Relaxed structures: Fdd2 Ag2O3(010) on P2/c GdTaO4(001)

3 cells of Ag2O3(010) on 2 of GdTaO4(001), with [103] along [110]; the film is strained by +0.6% and −1.9% in the plane and +0.5% along its normal. The learned potential PET-MAD placed the film on the substrate, for up to three pairs of terminations. DFT then relaxed up to 6 Å on each side of the interface, with the rest of the substrate held and the rest of the film rigid, and the same atoms of each slab alone.

The interface (42 Ag, 14 Gd, 119 O and 14 Ta atoms), relaxed in r2SCAN+rVV10:
189
Lattice="5.141 5.4617 0 -5.141 5.4617 0 0 0 53.76" pbc="T T F"
O 0.25 2.74 6.621
O 0.25 8.202 6.621
O -1.765 5.14 6.804
O 3.376 5.14 6.804
Ta -0.659 3.945 7.668
Gd -3.26 6.756 7.72
Gd 1.881 6.756 7.72
Ta -0.659 9.406 7.668
O -4.474 5.08 8.417
O 0.667 5.08 8.417
O -1.979 2.975 8.758
O -1.979 8.437 8.758
O 0.49 2.45 9.224
O 0.49 7.911 9.224
O -2.045 5.871 9.487
O 3.096 5.871 9.487
Ta -0.859 1.624 10.312
Gd -3.448 4.163 10.302
Gd 1.693 4.163 10.302
Ta -0.859 7.085 10.312
O 0.291 0.396 11.111
O 0.291 5.858 11.111
O -2.212 2.407 11.527
O -2.212 7.868 11.527
O 0.17 3.023 11.73
O 0.17 8.485 11.73
O -2.359 5.005 12.153
O 2.782 5.005 12.153
Ta -1.178 3.785 12.935
Gd -3.748 6.745 12.935
Gd 1.393 6.745 12.935
Ta -1.178 9.247 12.935
O 0.004 5.005 13.718
O 0.004 10.467 13.718
O -2.512 3.068 14.213
O 2.629 3.068 14.213
O -0.153 2.394 14.302
O -0.153 7.856 14.302
O -2.669 5.918 14.797
O 2.472 5.918 14.797
Ta -1.487 1.676 15.58
Gd 1.083 4.179 15.58
Ta -1.487 7.138 15.58
Gd 1.083 9.64 15.58
O -0.306 0.457 16.363
O -0.306 5.918 16.363
O -0.463 3.068 16.947
O -2.821 7.856 16.858
O 2.32 7.856 16.858
O -0.463 8.53 16.947
O -2.978 5.005 17.442
O 2.163 5.005 17.442
Gd 0.774 1.283 18.225
Ta -1.797 3.785 18.225
Ta 3.344 3.785 18.225
Gd 0.774 6.745 18.225
O -0.615 5.005 19.007
O 4.526 5.005 19.007
O 2.001 8.486 19.437
O 1.972 3.085 19.457
O -0.794 7.812 19.521
O -0.779 2.381 19.693
O -3.195 5.875 20.028
O 1.829 5.904 20.198
Gd 0.51 9.728 20.79
Gd 0.442 4.147 20.928
Ta -2.089 7.151 20.885
Ta 2.958 7.21 20.916
O -1.278 8.846 21.822
O -0.969 6.015 21.892
O 1.536 8.053 21.906
O 1.549 2.263 21.951
O 3.96 5.895 21.954
O -1.228 3.032 22.388
O 1.433 4.731 23.006
O -3.962 4.955 22.977
Ta 3.238 4.428 23.281
Gd 0.312 1.615 23.641
Ta -2.838 3.558 23.592
Gd -0.041 6.282 24.064
O 1.853 7.356 24.244
O -1.429 8.28 24.305
O -1.313 4.427 24.472
O 3.994 5.637 24.534
O 1.575 1.674 25.538
O -3.661 3.954 25.553
O 1.531 5.127 25.636
Ag 2.948 6.457 26.124
Ag -2.16 5.014 26.183
Ag -2.223 8.482 26.169
O -0.82 2.361 26.38
O -0.645 6.247 26.499
O -0.914 9.769 26.845
Ag 0.552 1.256 27.219
Ag 0.589 8.602 27.245
Ag 0.563 4.861 27.307
O 1.992 7.204 27.727
O -3.168 5.429 27.838
O 1.891 3.413 27.861
O -0.591 0.828 28.848
O -0.63 4.462 28.888
O -0.572 8.052 28.851
Ag -1.971 2.221 29.315
Ag 3.161 3.998 29.348
Ag -1.994 5.879 29.383
O 1.811 5.289 29.934
O 1.806 8.942 29.927
O -3.336 7.147 30.012
Ag -4.704 5.863 30.548
Ag 0.46 7.663 30.533
Ag 0.441 4.035 30.55
O -0.936 2.628 31.013
O -0.936 6.269 31.013
O -0.936 9.91 31.013
O 1.634 3.538 32.116
O -3.507 5.359 32.116
O 1.634 7.18 32.116
Ag -2.119 3.143 32.577
Ag 3.022 4.964 32.577
Ag -2.119 6.784 32.577
O -0.748 4.415 33.188
O 4.394 6.235 33.188
O -0.747 8.056 33.188
Ag 0.603 3.129 33.798
Ag -4.538 4.949 33.798
Ag 0.603 6.77 33.798
O -3.172 3.516 34.257
O 1.969 5.337 34.257
O -3.172 7.157 34.257
O -0.603 2.604 35.353
O -0.603 6.245 35.353
O -0.603 9.886 35.353
Ag -1.967 4.037 35.814
Ag 3.174 5.858 35.814
Ag -1.967 7.679 35.814
O 1.826 3.504 36.423
O -3.315 5.325 36.423
O 1.826 7.145 36.423
Ag 0.453 2.232 37.032
Ag 0.453 5.873 37.032
Ag 0.453 9.514 37.032
O -0.936 4.449 37.493
O 4.205 6.269 37.493
O -0.936 8.09 37.493
O 1.634 5.359 38.596
O -3.507 7.18 38.596
O 1.634 9 38.596
Ag -2.119 4.964 39.056
Ag 3.022 6.784 39.056
Ag -2.119 8.605 39.056
O -0.748 2.594 39.667
O -0.748 6.235 39.667
O -0.748 9.877 39.667
Ag 0.603 1.308 40.277
Ag 0.603 4.949 40.277
Ag 0.603 8.591 40.277
O 1.969 3.516 40.736
O -3.172 5.337 40.736
O 1.969 7.157 40.736
O -0.603 0.784 41.833
O -0.603 4.425 41.833
O -0.603 8.066 41.833
Ag -1.966 2.219 42.298
Ag 3.175 4.039 42.298
Ag -1.966 5.86 42.298
O 1.803 5.305 42.883
O -3.338 7.126 42.883
O 1.803 8.946 42.883
Ag 0.449 4.024 43.515
Ag -4.692 5.845 43.515
Ag 0.449 7.665 43.515
O -0.933 2.611 43.999
O -0.933 6.252 43.999
O -0.933 9.894 43.999
O 1.649 3.438 45.013
O -3.492 5.258 45.013
O 1.649 7.079 45.013
Ag -2.173 3.023 45.604
Ag 2.968 4.843 45.604
Ag -2.173 6.664 45.604
O -0.789 4.248 46.411
O 4.352 6.069 46.411
O -0.789 7.889 46.411
Ag 0.523 2.81 46.72
Ag 0.523 6.451 46.72
Ag 0.523 10.092 46.72
O 1.8 5.029 47.183
O -3.341 6.85 47.183
O 1.8 8.671 47.183

The strained slab of Fdd2 Ag2O3(010) alone (42 Ag and 63 O atoms), relaxed in r2SCAN+rVV10:
105
Lattice="5.141 5.4617 0 -5.141 5.4617 0 0 0 34.56" pbc="T T F"
O 1.816 5.087 6.545
O -3.325 6.907 6.545
O 1.816 8.728 6.545
Ag -2.045 4.673 7.02
Ag 3.096 6.494 7.02
Ag -2.045 8.314 7.02
O -0.735 2.448 7.369
O -0.735 6.089 7.369
O -0.735 9.73 7.369
Ag 0.658 1.202 8.109
Ag 0.658 4.844 8.109
Ag 0.658 8.485 8.109
O 1.961 3.448 8.711
O -3.18 5.269 8.711
O 1.961 7.089 8.711
O -0.57 0.795 9.703
O -0.57 4.436 9.703
O -0.57 8.077 9.703
Ag -1.961 2.177 10.211
Ag 3.18 3.998 10.211
Ag -1.961 5.819 10.211
O 1.835 5.274 10.827
O -3.306 7.095 10.827
O 1.835 8.915 10.827
Ag 0.462 4.011 11.397
Ag -4.679 5.832 11.397
Ag 0.462 7.653 11.397
O -0.915 2.608 11.869
O -0.915 6.249 11.869
O -0.915 9.89 11.869
O 1.655 3.519 12.972
O -3.486 5.339 12.972
O 1.655 7.16 12.972
Ag -2.098 3.123 13.432
Ag 3.043 4.944 13.432
Ag -2.098 6.764 13.432
O -0.727 4.395 14.043
O 4.414 6.215 14.043
O -0.727 8.036 14.043
Ag 0.624 3.109 14.653
Ag -4.517 4.929 14.653
Ag 0.624 6.75 14.653
O -3.151 3.496 15.112
O 1.99 5.317 15.112
O -3.151 7.137 15.112
O -0.582 2.584 16.209
O -0.582 6.225 16.209
O -0.582 9.867 16.209
Ag -1.946 4.018 16.67
Ag 3.195 5.838 16.67
Ag -1.946 7.659 16.67
O 1.847 3.484 17.278
O -3.294 5.305 17.278
O 1.847 7.125 17.278
Ag 0.474 2.212 17.887
Ag 0.474 5.853 17.887
Ag 0.474 9.494 17.887
O -0.915 4.429 18.348
O 4.226 6.249 18.348
O -0.915 8.07 18.348
O 1.655 5.339 19.451
O -3.486 7.16 19.451
O 1.655 8.98 19.451
Ag -2.098 4.944 19.912
Ag 3.043 6.764 19.912
Ag -2.098 8.585 19.912
O -0.727 2.574 20.523
O -0.727 6.215 20.523
O -0.727 9.857 20.523
Ag 0.624 1.288 21.133
Ag 0.624 4.929 21.133
Ag 0.624 8.571 21.133
O 1.99 3.496 21.592
O -3.151 5.317 21.592
O 1.99 7.137 21.592
O -0.582 0.764 22.688
O -0.582 4.405 22.688
O -0.582 8.046 22.688
Ag -1.945 2.199 23.153
Ag 3.196 4.019 23.153
Ag -1.945 5.84 23.153
O 1.824 5.285 23.738
O -3.317 7.106 23.738
O 1.824 8.926 23.738
Ag 0.47 4.004 24.371
Ag -4.671 5.825 24.371
Ag 0.47 7.645 24.371
O -0.912 2.591 24.854
O -0.912 6.232 24.854
O -0.912 9.874 24.854
O 1.67 3.418 25.868
O -3.471 5.239 25.868
O 1.67 7.059 25.868
Ag -2.152 3.003 26.459
Ag 2.989 4.824 26.459
Ag -2.152 6.644 26.459
O -0.768 4.228 27.267
O 4.373 6.049 27.267
O -0.768 7.869 27.267
Ag 0.544 2.79 27.575
Ag 0.544 6.431 27.575
Ag 0.544 10.072 27.575
O 1.821 5.009 28.038
O -3.32 6.83 28.038
O 1.821 8.651 28.038
